Relaxed structures: V10Fe

In V10Fe, every Fe atom was replaced by Cr, Ru or Os. Each began in the structure of V10Fe, and the atoms and the lattice relaxed within its symmetry.

V10Fe (C2/m), relaxed in PBEsol (our DFT code):
{"group": "C2/m", "cell": {"a": 11.995, "b": 4.163, "c": 6.365, "beta": 119.57}, "sites": [["Fe", "2a", 0, 0, 0], ["V", "4i", 0.0473, 0.5, 0.727], ["V", "4i", 0.0905, 0, 0.4457], ["V", "4i", 0.1336, 0.5, 0.1781], ["V", "4i", 0.1799, 0, 0.9108], ["V", "4i", 0.2254, 0.5, 0.635]]}

V10Fe (C2/m), relaxed in r2SCAN+rVV10 (our DFT code):
{"group": "C2/m", "cell": {"a": 11.985, "b": 4.227, "c": 6.34, "beta": 119.1}, "sites": [["Fe", "2a", 0, 0, 0], ["V", "4i", 0.048, 0.5, 0.7259], ["V", "4i", 0.09, 0, 0.4441], ["V", "4i", 0.133, 0.5, 0.1779], ["V", "4i", 0.1796, 0, 0.9109], ["V", "4i", 0.225, 0.5, 0.6343]]}

V10Fe (C2/m), relaxed in TM (VASP):
{"group": "C2/m", "cell": {"a": 12.1, "b": 4.205, "c": 6.407, "beta": 119.5}, "sites": [["Fe", "2a", 0, 0, 0], ["V", "4i", 0.0464, 0.5, 0.7261], ["V", "4i", 0.0901, 0, 0.4445], ["V", "4i", 0.1345, 0.5, 0.1786], ["V", "4i", 0.179, 0, 0.9098], ["V", "4i", 0.2246, 0.5, 0.635]]}

V10Fe (C2/m), relaxed in HSE06 (our DFT code):
{"group": "C2/m", "cell": {"a": 11.751, "b": 4.316, "c": 6.186, "beta": 117.25}, "sites": [["Fe", "2a", 0, 0, 0], ["V", "4i", 0.0493, 0.5, 0.7269], ["V", "4i", 0.0871, 0, 0.4384], ["V", "4i", 0.132, 0.5, 0.1789], ["V", "4i", 0.1805, 0, 0.9131], ["V", "4i", 0.223, 0.5, 0.6266]]}

V10Cr (C2/m), relaxed in PBEsol (our DFT code):
{"group": "C2/m", "cell": {"a": 12.145, "b": 4.17, "c": 6.402, "beta": 120.03}, "sites": [["Cr", "2a", 0, 0, 0], ["V", "4i", 0.0468, 0.5, 0.7263], ["V", "4i", 0.0895, 0, 0.4455], ["V", "4i", 0.1338, 0.5, 0.1781], ["V", "4i", 0.18, 0, 0.9107], ["V", "4i", 0.2261, 0.5, 0.6338]]}

V10Cr (C2/m), relaxed in r2SCAN+rVV10 (our DFT code):
{"group": "C2/m", "cell": {"a": 12.22, "b": 4.201, "c": 6.418, "beta": 120.07}, "sites": [["Cr", "2a", 0, 0, 0], ["V", "4i", 0.0471, 0.5, 0.7251], ["V", "4i", 0.0891, 0, 0.4436], ["V", "4i", 0.1334, 0.5, 0.1774], ["V", "4i", 0.1798, 0, 0.9107], ["V", "4i", 0.2257, 0.5, 0.6326]]}

V10Cr (C2/m), relaxed in HSE06 (our DFT code) (doubtful: it relaxed to a cell whose proportions differ from the given one's by over 8%):
{"group": "C2/m", "cell": {"a": 11.803, "b": 4.402, "c": 6.12, "beta": 116.98}, "sites": [["Cr", "2a", 0, 0, 0], ["V", "4i", 0.0496, 0.5, 0.7337], ["V", "4i", 0.0846, 0, 0.4308], ["V", "4i", 0.1346, 0.5, 0.1837], ["V", "4i", 0.1788, 0, 0.915], ["V", "4i", 0.2228, 0.5, 0.6252]]}

V10Ru (C2/m), relaxed in PBEsol (our DFT code):
{"group": "C2/m", "cell": {"a": 12.157, "b": 4.195, "c": 6.421, "beta": 119.84}, "sites": [["Ru", "2a", 0, 0, 0], ["V", "4i", 0.047, 0.5, 0.7234], ["V", "4i", 0.0918, 0, 0.4527], ["V", "4i", 0.1366, 0.5, 0.1822], ["V", "4i", 0.183, 0, 0.9104], ["V", "4i", 0.2238, 0.5, 0.6322]]}

V10Ru (C2/m), relaxed in r2SCAN+rVV10 (our DFT code):
{"group": "C2/m", "cell": {"a": 12.189, "b": 4.226, "c": 6.434, "beta": 119.61}, "sites": [["Ru", "2a", 0, 0, 0], ["V", "4i", 0.0474, 0.5, 0.7222], ["V", "4i", 0.0916, 0, 0.4522], ["V", "4i", 0.1362, 0.5, 0.1818], ["V", "4i", 0.1831, 0, 0.9103], ["V", "4i", 0.2235, 0.5, 0.6318]]}

V10Ru (C2/m), relaxed in HSE06 (our DFT code):
{"group": "C2/m", "cell": {"a": 11.919, "b": 4.336, "c": 6.238, "beta": 117.55}, "sites": [["Ru", "2a", 0, 0, 0], ["V", "4i", 0.0479, 0.5, 0.7228], ["V", "4i", 0.09, 0, 0.4512], ["V", "4i", 0.1346, 0.5, 0.1825], ["V", "4i", 0.1842, 0, 0.912], ["V", "4i", 0.2225, 0.5, 0.6285]]}

V10Os (C2/m), relaxed in PBEsol (our DFT code):
{"group": "C2/m", "cell": {"a": 12.177, "b": 4.197, "c": 6.435, "beta": 119.9}, "sites": [["Os", "2a", 0, 0, 0], ["V", "4i", 0.0467, 0.5, 0.7236], ["V", "4i", 0.0918, 0, 0.4535], ["V", "4i", 0.1368, 0.5, 0.1826], ["V", "4i", 0.1827, 0, 0.91], ["V", "4i", 0.2244, 0.5, 0.6333]]}

V10Os (C2/m), relaxed in r2SCAN+rVV10 (our DFT code):
{"group": "C2/m", "cell": {"a": 12.212, "b": 4.23, "c": 6.444, "beta": 119.69}, "sites": [["Os", "2a", 0, 0, 0], ["V", "4i", 0.047, 0.5, 0.7224], ["V", "4i", 0.0916, 0, 0.4532], ["V", "4i", 0.1363, 0.5, 0.1822], ["V", "4i", 0.1827, 0, 0.9099], ["V", "4i", 0.2242, 0.5, 0.6331]]}

V10Os (C2/m), relaxed in HSE06 (our DFT code):
{"group": "C2/m", "cell": {"a": 12.014, "b": 4.294, "c": 6.325, "beta": 118.44}, "sites": [["Os", "2a", 0, 0, 0], ["V", "4i", 0.0485, 0.5, 0.7213], ["V", "4i", 0.0912, 0, 0.4543], ["V", "4i", 0.1347, 0.5, 0.1825], ["V", "4i", 0.1837, 0, 0.9103], ["V", "4i", 0.2236, 0.5, 0.6331]]}
